Relaxed surfaces of Zr3PtN (Cmcm)

Miller indices refer to the conventional cell with roughly a = 3.4 Å, b = 11.4 Å, c = 8.9 Å. A slab's termination, or an adsorbate's site, needn't be the most stable one. Unless it was free, the lattice is the bulk crystal's, which may come from another functional.

A (130) slab (10 N, 10 Pt and 30 Zr atoms), relaxed in r2SCAN:
50
Lattice="7.6166 0 0 0 8.9227 0 0 0 26.3412" pbc="T T F"
Pt 2.128 6.692 7.707
Zr 4.861 6.692 7.83
Zr 7.53 4.916 7.934
Zr 7.53 8.468 7.934
N 5.388 4.473 8.118
N 5.388 8.911 8.118
Zr 3.188 0.497 8.492
Zr 3.188 3.964 8.492
Zr 5.794 2.231 8.604
Pt 1.015 2.231 8.695
Pt 7.558 6.692 9.895
Zr 2.75 6.692 10.272
Zr 5.402 4.951 10.423
Zr 5.402 8.433 10.423
N 3.173 0.022 10.653
N 3.173 4.44 10.653
Zr 0.949 0.484 10.944
Zr 0.949 3.978 10.944
Zr 3.662 2.231 11.094
Pt 6.461 2.231 11.242
Pt 5.267 6.692 12.536
Zr 0.445 6.692 12.739
Zr 3.133 4.954 12.898
Zr 3.133 8.431 12.898
N 0.928 0 13.171
N 0.928 4.461 13.171
Zr 6.34 0.492 13.443
Zr 6.34 3.969 13.443
Zr 1.412 2.231 13.602
Pt 4.206 2.231 13.805
Pt 3.011 6.692 15.1
Zr 5.811 6.692 15.248
Zr 0.907 4.945 15.397
Zr 0.907 8.439 15.397
N 6.3 4.483 15.688
N 6.3 8.901 15.688
Zr 4.071 0.49 15.918
Zr 4.071 3.972 15.918
Zr 6.723 2.231 16.07
Pt 1.914 2.231 16.446
Pt 0.841 6.692 17.646
Zr 3.679 6.692 17.737
Zr 6.285 4.959 17.849
Zr 6.285 8.426 17.849
N 4.085 0.012 18.223
N 4.085 4.45 18.223
Zr 1.943 0.455 18.407
Zr 1.943 4.007 18.407
Zr 4.612 2.231 18.511
Pt 7.344 2.231 18.634

A (011) slab (6 N, 6 Pt and 18 Zr atoms), relaxed in r2SCAN:
30
Lattice="3.3646 0 0 0 14.4837 0 0 0 24.7749" pbc="T T F"
Zr 0 13.577 7.719
Zr 1.682 10.902 7.847
Zr 0 2.987 8.381
N 1.682 4.462 8.783
Pt 1.682 0.861 8.858
N 0 11.786 8.99
Pt 1.682 8.197 9.053
Zr 0 5.925 9.275
Zr 0 9.968 10.343
Zr 1.682 12.645 10.311
Zr 1.682 3.586 10.99
Zr 0 0.884 11.107
Zr 1.682 7.543 11.752
Pt 0 5.443 12.211
N 1.682 1.745 12.387
N 0 8.987 12.387
Pt 0 12.531 12.564
Zr 1.682 10.43 13.023
Zr 0 2.606 13.668
Zr 1.682 14.387 13.785
Zr 0 8.006 14.432
Zr 1.682 5.328 14.464
Zr 0 12.049 15.5
Pt 1.682 9.777 15.722
N 0 6.187 15.785
Pt 1.682 2.629 15.917
N 1.682 13.512 15.992
Zr 0 0.503 16.394
Zr 1.682 7.072 16.927
Zr 0 4.397 17.056

A (132) slab (10 N, 10 Pt and 30 Zr atoms), relaxed in r2SCAN:
50
Lattice="7.6166 0 0 -3.1576 10.2477 0 0 0 25.2515" pbc="T T F"
Pt 3.384 1.943 7.717
Zr 0.691 1.91 7.835
Zr 4.155 8.625 7.854
N 0.042 3.973 8.195
Zr 2.241 4.478 8.314
Zr 5.505 3.406 8.398
N 2.28 9.049 8.497
Zr 0.094 9.333 8.745
Pt 4.422 6.168 8.837
Zr -0.465 5.967 9.028
Zr 5.861 0.614 9.665
Pt 0.972 0.253 9.833
Zr 2.222 7.475 9.989
Zr 3.127 2.065 10.419
N 0.055 7.807 10.363
N 5.388 2.683 10.477
Zr 0.04 3.203 10.555
Pt 2.208 4.916 10.893
Zr -2.141 7.974 10.873
Zr 4.961 4.78 11.238
Zr 0.502 9.497 11.94
Pt 3.338 9.382 11.971
Zr 0.014 6.231 12.139
Zr 0.972 0.838 12.621
N 3.158 1.406 12.626
Zr 5.343 1.974 12.631
N 5.387 6.53 12.626
Zr 3.144 6.829 13.112
Zr 2.655 3.563 13.312
Pt -0.18 3.677 13.281
Zr -1.804 8.279 14.013
Zr 5.299 5.086 14.378
Pt 0.95 8.143 14.358
Zr 3.118 9.856 14.697
N 0.927 0.129 14.775
Zr 3.188 0.747 14.833
N 3.102 5.252 14.889
Zr 0.936 5.584 15.263
Pt 5.343 2.559 15.418
Zr 0.455 2.198 15.586
Zr 3.623 7.093 16.223
Pt -1.264 6.892 16.414
Zr 3.063 3.726 16.507
N 0.878 4.01 16.755
Zr 0.917 8.581 16.938
Zr -2.347 9.654 16.853
N 3.116 9.087 17.057
Zr 5.624 0.901 17.416
Zr -0.997 4.435 17.397
Pt 2.931 0.869 17.534

A (112) slab (16 N, 16 Pt and 48 Zr atoms), relaxed in r2SCAN:
80
Lattice="11.1758 0 0 -2.0259 11.7209 0 0 0 25.4592" pbc="T T F"
N 3.553 1.02 7.843
N 9.089 0.534 8.003
Zr 2.159 2.396 8.235
Pt -0.125 3.859 8.263
Zr 1.149 8.137 8.339
Pt -1.099 9.47 8.322
Zr 5.324 1.652 8.671
Zr 8.598 2.385 8.78
Zr 4.381 7.454 8.822
Zr 10.895 0.208 8.901
Zr 7.491 8.281 8.862
Zr 5.62 11.116 8.896
Zr 6.618 5.267 8.963
Zr 9.9 6.199 9.123
Zr 0.95 11.318 9.256
Pt 4.254 4.046 9.405
Pt 3.192 9.789 9.435
Zr 1.898 5.407 9.484
N 1.555 1.253 10.003
N 7.172 1.188 10.065
N 0.538 7.119 10.126
N 6.124 7.067 10.166
Zr 0.093 2.883 10.751
Pt 8.881 4.327 10.758
Pt 7.871 10.158 10.759
Zr -0.882 8.781 10.861
Zr 3.32 2.174 11.291
Zr 6.499 3.037 11.296
Zr 2.317 7.957 11.333
Zr 5.692 0.061 11.43
Zr 5.466 8.898 11.414
Zr 4.706 5.904 11.509
Zr 8.885 0.883 11.61
Zr 7.874 6.805 11.599
Zr 0.93 0.18 11.987
Pt 1.302 10.518 11.979
Pt 2.273 4.677 12.065
Zr -0.13 6.069 12.072
N 10.699 1.818 12.663
N 5.093 1.855 12.676
N 4.089 7.699 12.783
N 9.66 7.736 12.796
Zr 9.313 3.485 13.387
Pt 6.909 4.878 13.394
Zr 8.253 9.374 13.473
Pt 5.855 10.758 13.48
Zr 0.298 8.671 13.849
Zr 1.309 2.749 13.86
Zr 3.717 0.656 14.045
Zr 4.477 3.65 13.951
Zr 3.491 9.494 14.03
Zr 6.866 1.597 14.126
Zr 2.684 6.517 14.164
Zr 5.863 7.381 14.168
Zr 10.065 0.773 14.598
Pt 0.302 5.228 14.701
Zr 9.09 6.671 14.708
Pt -0.714 11.117 14.7
N 8.645 2.436 15.334
N 3.059 2.487 15.293
N 2.011 8.366 15.394
N 7.628 8.301 15.456
Zr 7.284 4.147 15.976
Pt 3.965 11.486 16.024
Pt 4.928 5.508 16.054
Zr 6.207 9.957 16.204
Zr 10.458 3.356 16.336
Zr 2.565 4.287 16.496
Zr 1.692 1.274 16.598
Zr 4.802 2.1 16.637
Zr 9.463 9.347 16.559
Zr 1.537 10.159 16.563
Zr 0.584 7.17 16.679
Zr 3.859 7.903 16.788
Pt 10.281 0.085 17.137
Zr 8.034 1.418 17.12
Pt 9.308 5.695 17.197
Zr 7.024 7.159 17.225
N 0.094 9.02 17.456
N 5.63 8.534 17.617

A (134) slab (14 N, 14 Pt and 42 Zr atoms), relaxed in r2SCAN:
70
Lattice="7.6166 0 0 1.3014 13.4617 0 0 0 27.8148" pbc="T T F"
Zr 0.443 1.252 7.709
Pt 3.205 1.124 7.928
Zr 4.503 11.521 8.023
Zr 5.461 2.31 8.866
N 7.714 2.937 8.936
N 4.153 9.684 8.97
Zr 2.295 3.467 9.151
Pt 2.48 12.668 9.193
Zr 7.316 12.754 9.41
Zr 2.123 9.942 9.566
Zr 4.294 7.74 9.939
Pt 4.45 4.893 10.166
Zr 7.162 4.63 10.307
Zr 3.232 0.54 10.488
N 2.289 7.918 10.563
N 5.439 1.06 10.661
Zr 7.673 1.566 10.895
Zr 4.911 10.87 10.868
Zr 7.663 7.864 11.095
Pt 7.601 10.615 11.061
Zr 2.241 5.863 11.57
Pt 2.225 3.085 11.746
Zr 4.987 2.833 12.023
Zr 2.228 12.107 12.024
N 7.651 5.894 12.175
N 4.455 12.64 12.278
Pt 5.499 8.761 12.529
Zr 6.678 13.179 12.512
Zr 2.689 9.003 12.551
Zr 5.441 6.004 12.69
Zr 7.645 3.916 13.356
Pt 7.466 1.162 13.624
Zr 2.645 0.991 13.667
Zr 7.628 10.208 13.749
N 5.387 4.027 13.907
N 2.229 10.758 13.907
Zr 8.129 7.064 14.148
Zr 4.448 11.308 14.066
Pt 3.309 6.893 14.19
Zr 3.13 4.139 14.459
Zr 5.333 2.051 15.125
Zr 5.398 8.337 15.303
Zr 1.77 12.514 15.264
Pt 6.577 12.756 15.286
N 7.62 8.877 15.537
N 3.123 2.161 15.64
Zr 5.787 5.222 15.791
Zr 2.231 9.409 15.791
Pt 0.933 4.97 16.069
Zr 0.916 2.192 16.244
Zr 3.112 0.191 16.72
Pt 4.474 10.901 16.754
Zr 3.101 6.489 16.92
Zr 7.165 10.647 16.947
N 5.335 6.994 17.154
N 0.868 0.136 17.252
Zr 7.543 7.515 17.327
Zr 3.613 3.425 17.508
Pt 6.324 3.161 17.649
Zr 6.48 0.315 17.875
Zr 2.336 11.574 18.248
Zr 4.76 8.762 18.405
Pt 1.979 8.849 18.622
Zr 0.862 4.588 18.664
N 7.922 11.832 18.845
N 3.06 5.118 18.878
Zr 5.313 5.744 18.949
Zr 7.573 9.995 19.791
Pt 7.569 6.931 19.887
Zr 2.715 6.803 20.106

A (023) slab (16 N, 16 Pt and 48 Zr atoms), relaxed in r2SCAN:
80
Lattice="3.3646 0 0 0 38.5995 0 0 0 25.5492" pbc="T T F"
N 0 36.713 7.875
Pt 1.682 32.887 8.323
Pt 0 13.717 8.445
Zr 0 18.414 8.645
Zr 0 23.834 8.632
Zr 0 27.736 8.558
Zr 1.682 37.675 8.577
Zr 1.682 8.555 8.667
N 1.682 29.27 8.674
Zr 1.682 4.659 8.812
N 0 10.091 8.789
Zr 0 30.743 8.941
Zr 1.682 11.566 9.054
Zr 1.682 21.252 9.104
Zr 0 35.06 9.067
Zr 0 2.082 9.313
Zr 1.682 15.773 9.259
Pt 1.682 25.767 9.438
Pt 0 6.594 9.564
N 0 22.27 10.207
N 1.682 3.078 10.382
Pt 1.682 18.706 10.681
Pt 0 38.163 10.87
Zr 1.682 28.827 11.02
Zr 1.682 32.989 10.982
Zr 0 9.624 11.125
Zr 0 13.717 11.154
Zr 1.682 23.323 11.341
N 0 34.524 11.319
N 1.682 15.234 11.435
Zr 0 4.16 11.534
Zr 0 26.199 11.636
Zr 1.682 36.067 11.588
Zr 1.682 6.994 11.764
Zr 0 16.755 11.754
Pt 0 30.962 11.764
Zr 0 20.662 11.854
Zr 1.682 1.47 12.012
Pt 1.682 11.71 11.962
N 1.682 27.292 12.713
N 0 8.115 12.837
Zr 0 33.937 13.537
Pt 0 23.698 13.588
Zr 1.682 14.745 13.695
Pt 1.682 4.445 13.785
Zr 1.682 18.652 13.796
Zr 0 28.413 13.785
Zr 1.682 9.208 13.913
Zr 1.682 31.248 14.015
Zr 0 37.94 13.961
N 0 20.173 14.114
N 1.682 0.884 14.23
Zr 0 12.084 14.208
Zr 1.682 21.691 14.395
Zr 1.682 25.783 14.425
Zr 0 6.58 14.53
Zr 0 2.419 14.568
Pt 1.682 35.844 14.679
Pt 0 16.701 14.868
N 0 32.329 15.167
N 1.682 13.137 15.342
Pt 1.682 28.813 15.986
Pt 0 9.641 16.111
Zr 1.682 33.325 16.236
Zr 0 19.634 16.291
Zr 0 14.155 16.445
Zr 1.682 0.348 16.483
Zr 0 23.842 16.495
Zr 1.682 4.665 16.608
Zr 0 30.748 16.737
N 1.682 25.316 16.76
N 0 6.137 16.875
Zr 1.682 11.573 16.917
Zr 1.682 16.993 16.904
Zr 0 26.852 16.882
Zr 1.682 7.671 16.991
Zr 0 36.331 16.972
Pt 1.682 21.69 17.104
Pt 0 2.52 17.226
N 1.682 37.294 17.674

A (152) slab (12 N, 12 Pt and 36 Zr atoms), relaxed in r2SCAN:
60
Lattice="10.1634 0 0 -4.5941 9.6892 0 0 0 24.5842" pbc="T T F"
Zr 2.525 2.471 7.733
Pt 1.543 5.227 7.836
Zr 5.168 0.572 7.889
Zr -0.835 6.941 7.95
N 4.673 2.715 7.953
Zr 5.218 8.004 7.956
N -2.82 7.596 8.172
Pt 7.747 0.152 8.407
Zr 4.227 4.86 8.466
Zr 6.848 3.088 8.61
Pt -1.016 4.589 9.129
Zr -0.4 1.622 9.307
Zr -2.43 9.425 9.28
Zr 2.353 7.281 9.535
N 4.632 6.8 9.637
N 1.824 1.945 9.708
Zr 6.848 6.161 9.763
Pt 0.124 8.85 10.031
Zr 1.53 4.131 10.219
Zr 4.052 2.221 10.272
Zr 6.95 0.798 10.962
Zr 4.941 8.631 11.031
Pt 6.136 3.797 11.051
Zr -0.394 6.477 11.305
N 9.185 1.173 11.432
N 1.832 6.048 11.421
Zr 4.026 5.526 11.484
Zr -1.33 3.411 11.807
Pt -2.54 8.177 11.8
Zr 1.239 1.512 11.887
Zr 4.189 0.08 12.697
Pt 3.374 3.104 12.784
Zr 2.164 7.87 12.777
Zr 6.971 5.754 13.1
N 6.407 0.419 13.152
N -0.998 5.233 13.163
Zr 1.228 4.804 13.279
Pt 4.861 7.483 13.533
Zr 8.641 0.793 13.622
Zr 6.057 2.649 13.553
Zr -3.218 9.06 14.312
Zr -0.696 7.15 14.365
Pt 0.71 2.431 14.553
Zr 4.15 5.12 14.821
N 6.365 4.481 14.947
N -0.99 9.335 14.876
Zr -1.519 3.999 15.049
Zr 3.264 1.856 15.305
Zr 1.235 9.658 15.277
Pt 1.85 6.692 15.455
Zr 4.15 8.193 15.974
Zr 6.771 6.421 16.118
Pt 7.845 1.44 16.178
N 3.654 3.685 16.412
Zr 5.78 3.277 16.628
Zr 1.669 4.34 16.634
N -3.838 8.566 16.631
Zr 0.26 1.02 16.695
Pt -0.709 6.054 16.749
Zr -1.691 8.809 16.851

A (133) slab (12 N, 12 Pt and 36 Zr atoms), relaxed in r2SCAN with the first 25 atoms held:
60
Lattice="7.6166 0 0 -0.9281 11.6947 0 0 0 26.867" pbc="T T F"
Zr 2.696 9.872 11.345
Pt 2.135 3.885 11.51
N 0 6.808 11.511
Pt 5.481 9.731 11.511
Zr 4.92 3.744 11.676
Zr 5.4 7 12.047
Zr 0.012 11.28 12.371
N 3.158 0.146 12.472
Zr 5.375 0.706 12.574
Zr -0.012 4.987 12.898
Zr 0.467 8.243 13.268
Pt -0.094 2.256 13.433
N 5.387 5.179 13.434
Pt 3.252 8.102 13.434
Zr 2.691 2.115 13.599
Zr 3.17 5.371 13.97
Zr 5.4 9.651 14.293
N 0 10.212 14.395
Zr 2.217 10.772 14.496
Zr 5.375 3.358 14.82
Zr 5.854 6.614 15.191
Pt 5.293 0.627 15.356
N 3.158 3.55 15.356
Pt 1.022 6.473 15.357
Zr 0.461 0.486 15.522
Zr 0.57 1.558 7.783
Pt 3.273 1.584 7.791
N 4.165 9.952 8.063
Zr 2.195 10.343 8.306
N 0.029 3.458 8.617
Zr 5.46 2.858 8.652
Zr 2.218 3.981 8.852
Zr 4.308 8.183 9.043
Zr 4.923 11.49 9.313
Pt 4.387 5.467 9.614
N 2.239 8.524 9.592
Pt 0.007 11.338 9.604
Zr 7.102 5.325 9.799
Zr 0.011 8.62 10.15
Zr 3.151 1.2 10.435
N 5.371 1.761 10.568
Zr -0.02 2.316 10.733
Zr 2.197 6.628 10.918
Zr 0.962 3.719 15.953
Zr 3.175 8.062 16.144
N 5.408 8.585 16.284
Zr 0.021 9.132 16.4
Zr 3.149 1.77 16.724
Zr 3.653 5.063 17.061
N 0.92 1.85 17.288
Pt 6.378 4.862 17.278
Pt 2.161 10.74 17.31
Zr 4.928 10.512 17.38
Zr 6.467 2.236 17.742
Zr 0.932 6.394 18
Zr 5.333 7.513 18.222
N 3.125 6.909 18.253
Zr 0.99 0.033 18.52
Pt -0.122 8.879 19.042
Zr 2.629 8.822 19.091

A (114) slab (12 N, 12 Pt and 36 Zr atoms), relaxed in r2SCAN:
60
Lattice="5.9473 0 0 -2.1403 15.6925 0 0 0 25.6721" pbc="T T F"
Zr 2.041 14.787 7.678
Pt 3.416 1.912 7.94
Zr 2.597 6.43 8.046
Zr 1.105 9.31 8.33
Zr 0.669 1.12 8.486
N 0.96 5.177 8.478
N 2.715 12.988 8.453
Zr 5.162 3.958 8.558
Pt 4.476 8.475 8.721
Zr 3.645 11.09 8.908
Zr 0.883 12.323 9.411
Pt 0.197 15.021 9.546
Zr 1.995 3.772 9.771
Zr 0.32 6.689 9.981
N 0.064 2.605 10.053
N 1.893 10.438 10.112
Zr 3.538 14.177 10.213
Zr 4.132 1.265 10.358
Pt 3.662 5.838 10.388
Zr 2.787 8.471 10.84
Zr -0.028 9.682 11.162
Pt -0.894 12.271 11.479
Zr 0.955 1.165 11.621
Zr 5.378 3.938 11.815
N 2.871 15.551 11.944
N 0.92 7.716 11.957
Zr 2.455 11.495 12.042
Zr 0.969 14.308 12.173
Pt 2.762 3.151 12.388
Zr 1.897 5.784 12.634
Zr -0.945 7.018 13.038
Pt 4.137 9.651 13.285
Zr 3.79 14.186 13.499
Zr 4.444 1.307 13.63
N 0.032 5.085 13.715
N 1.888 12.943 13.728
Zr 1.521 8.863 13.857
Zr -0.003 11.637 14.051
Pt 1.846 0.53 14.193
Zr 0.98 3.12 14.51
Zr 4.112 4.33 14.832
Pt 3.238 6.964 15.284
Zr 2.767 11.537 15.314
Zr 1.221 14.317 15.459
N 5.006 2.363 15.56
N 0.888 10.197 15.619
Zr 0.632 6.113 15.691
Zr -1.044 9.029 15.901
Pt -1.386 13.473 16.126
Zr 0.068 0.479 16.261
Zr 3.254 1.712 16.764
Pt 2.424 4.327 16.951
Zr 1.737 8.843 17.114
N -0.009 7.625 17.194
Zr 0.283 11.682 17.186
N 2.043 15.506 17.219
Zr -0.153 3.492 17.342
Zr 4.303 6.371 17.626
Pt 3.483 10.89 17.732
Zr 2.718 13.708 17.994

A (010) slab (6 N, 6 Pt and 18 Zr atoms), relaxed in r2SCAN:
30
Lattice="3.3646 0 0 0 8.9227 0 0 0 32.1111" pbc="T T F"
Pt 0 6.692 7.524
Zr 1.682 5.017 8.926
Zr 1.682 8.367 8.926
Zr 0 2.231 9.738
N 0 4.507 10.35
N 0 8.877 10.35
Zr 0 6.692 11.037
Zr 1.682 0.51 11.8
Zr 1.682 3.952 11.8
Pt 0 2.231 13.206
Pt 1.682 6.692 13.224
Zr 0 4.94 14.582
Zr 0 8.444 14.582
Zr 1.682 2.231 15.442
N 1.682 0 16.056
N 1.682 4.461 16.056
Zr 1.682 6.692 16.669
Zr 0 0.479 17.529
Zr 0 3.983 17.529
Pt 1.682 2.231 18.887
Pt 0 6.692 18.905
Zr 1.682 4.971 20.311
Zr 1.682 8.413 20.311
Zr 0 2.231 21.074
N 0 0.046 21.761
N 0 4.415 21.761
Zr 0 6.692 22.373
Zr 1.682 0.556 23.185
Zr 1.682 3.905 23.185
Pt 0 2.231 24.587

A (110) slab (8 N, 8 Pt and 24 Zr atoms), relaxed in r2SCAN:
40
Lattice="5.9473 0 0 0 8.9227 0 0 0 27.0762" pbc="T T F"
Zr 0.885 4.749 7.664
Zr 0.885 8.635 7.664
Pt 1.974 2.231 8.103
Zr 4.515 6.692 8.601
N 5.095 4.49 8.755
N 5.095 8.894 8.755
Zr 5.388 2.231 8.945
Pt 1.875 6.692 9.112
Zr 3.136 0.428 9.902
Zr 3.136 4.033 9.902
Zr 0.053 4.989 10.808
Zr 0.053 8.395 10.808
Pt 1.303 2.231 11.104
Zr 3.41 6.692 11.709
N 4.069 4.468 11.925
N 4.069 8.916 11.925
Zr 4.628 2.231 12.067
Pt 0.795 6.692 12.837
Zr 2.182 0.48 13.102
Zr 2.182 3.981 13.102
Zr 4.954 4.942 13.974
Zr 4.954 8.442 13.974
Pt 0.393 2.231 14.239
Zr 2.508 6.692 15.01
N 3.067 0.006 15.152
N 3.067 4.455 15.152
Zr 3.726 2.231 15.367
Pt 5.833 6.692 15.972
Zr 1.136 0.527 16.269
Zr 1.136 3.934 16.269
Zr 4 4.89 17.174
Zr 4 8.494 17.174
Pt 5.261 2.231 17.964
Zr 1.748 6.692 18.132
N 2.041 0.029 18.321
N 2.041 4.433 18.321
Zr 2.621 2.231 18.475
Pt 5.162 6.692 18.973
Zr 0.304 0.288 19.413
Zr 0.304 4.174 19.413

A (001) slab (4 N, 4 Pt and 12 Zr atoms), relaxed in r2SCAN with the first 10 atoms held:
20
Lattice="3.3646 0 0 1.6823 5.7044 0 0 0 31.1078" pbc="T T F"
Zr 1.682 1.472 11.961
N 0 0 12.454
Zr 3.365 4.233 12.948
Zr 3.365 0.623 14.685
Pt 1.682 2.853 14.685
Zr 3.365 4.233 16.423
N 0 0 16.916
Zr 1.682 1.472 17.409
Pt 3.365 2.851 19.146
Zr 1.682 5.081 19.146
Zr 3.365 4.165 7.691
N 1.682 5.542 7.94
Zr 1.682 1.335 8.405
Pt 3.365 2.746 10.129
Zr 1.682 5.048 10.279
Zr 1.682 1.467 20.884
N 3.365 0.011 21.351
Zr 3.365 4.22 21.876
Pt 1.682 2.717 23.416
Zr 3.365 0.548 23.469
